Relaxed structures: LaSi on InAs(001)

The contact is strained to fit the semiconductor's face, in one or more orientations, and the learned potential PET-MAD chose the terminations. DFT then relaxed each cell, with the semiconductor's middle held.

A periodic cell with two interfaces (As37In32La33Si24), relaxed in r2SCAN:
126
Lattice="4.319 4.319 0 -8.6379 8.6379 0 -3.6021 3.5506 46.7008" pbc="T T T"
In -2.159 2.159 0.764
In -6.478 6.478 0.764
In -2.159 6.478 0.764
In -6.478 10.797 0.764
As -2.16 4.319 2.291
As 2.159 4.319 2.291
As -6.478 8.638 2.291
As -2.16 8.638 2.291
In -4.319 4.319 3.817
In 0 4.319 3.817
In -8.638 8.638 3.817
In -4.319 8.638 3.817
As 0 2.159 5.344
As -4.319 6.478 5.344
As 0 6.478 5.344
As -4.319 10.797 5.344
In -2.168 6.401 6.825
In -6.431 6.623 6.835
In -2.148 2.15 6.917
In -6.53 10.795 6.851
As -2.014 4.343 8.432
As -2.375 8.535 8.358
As 2.407 4.316 8.477
As -6.34 8.742 8.547
La -4.212 10.796 9.518
In -0.039 8.539 9.58
In 0.225 3.864 10.004
In -8.397 9.604 10.196
In -3.638 7.759 10.773
As -5.619 6.078 11.036
As 0.336 6.475 11.255
As -4.608 9.817 12.325
As -1.823 6.679 12.386
As 0.807 3.538 12.754
La -1.347 1.604 13.138
La -6.839 7.713 13.123
La -4.031 4.621 13.175
La -0.415 5.405 14.637
La -3.138 8.396 14.566
La -6.02 11.086 14.67
Si -2.49 3.263 15.638
Si -5.297 6.27 15.592
Si -8.284 9.035 15.623
Si 2.271 5.165 16.296
Si -0.569 8.139 16.266
Si -3.372 10.98 16.276
La 0.116 3.004 17.517
La -2.712 5.929 17.481
La -5.622 8.835 17.486
La 0.87 6.649 18.695
La -1.978 9.56 18.68
La -4.892 12.409 18.698
Si -1.316 4.473 19.917
Si -4.173 7.372 19.903
Si -7.07 10.225 19.917
Si -1.724 6.938 20.457
Si -4.595 9.819 20.465
Si -7.506 12.676 20.455
La -3.908 4.769 21.695
La -6.777 7.637 21.702
La -9.674 10.505 21.698
La -0.304 5.488 22.899
La -3.186 8.353 22.9
La -6.072 11.226 22.904
Si -2.447 3.342 24.128
Si -5.346 6.216 24.146
Si -8.214 9.071 24.148
Si -0.586 8.094 24.685
Si -3.479 10.936 24.701
Si -6.343 13.829 24.682
La -2.737 5.971 25.905
La -5.603 8.811 25.944
La -8.47 11.687 25.9
La 0.858 6.658 27.076
La -2.02 9.543 27.128
La -4.888 12.384 27.103
Si -1.298 4.528 28.265
Si -4.178 7.381 28.37
Si -7.025 10.226 28.358
Si -1.775 6.893 28.998
Si -7.576 12.632 28.968
Si -4.654 9.762 29.072
La -9.762 10.432 29.834
La -3.953 4.706 29.977
La -6.813 7.552 30.122
La -0.327 5.485 31.411
La -6.433 11.08 31.742
La -3.254 8.155 31.85
As -2.261 3.341 31.991
As -8.624 8.902 32.053
As -5.368 5.985 32.261
As -4.881 9.592 33.707
As -1.407 6.791 33.907
La -7.199 7.427 34.211
La -3.443 4.469 34.366
In -7.896 13.454 34.487
In -9.436 10.382 35.008
In -6.424 10.197 35.828
In -1.414 6.981 36.598
As -9.823 12.838 36.653
As -5.821 7.711 36.832
As -5.672 12.48 36.82
In -3.48 3.615 38.102
In -3.579 7.818 38.212
In -3.575 12.12 38.418
In -7.841 12.331 38.395
As -3.614 5.677 39.817
As -7.921 10.07 39.827
As -3.603 9.928 39.854
As -7.89 14.503 39.856
In -1.443 5.71 41.356
In -5.762 10.029 41.356
In -1.443 10.029 41.356
In -5.762 14.348 41.356
As -5.762 7.87 42.883
As -1.443 7.87 42.883
As -10.081 12.188 42.883
As -5.762 12.188 42.883
In -3.602 7.87 44.41
In 0.717 7.87 44.41
In -7.921 12.188 44.41
In -3.602 12.189 44.41
As -3.602 5.71 45.937
As -7.921 10.029 45.937
As -3.602 10.029 45.937
As -7.921 14.348 45.937
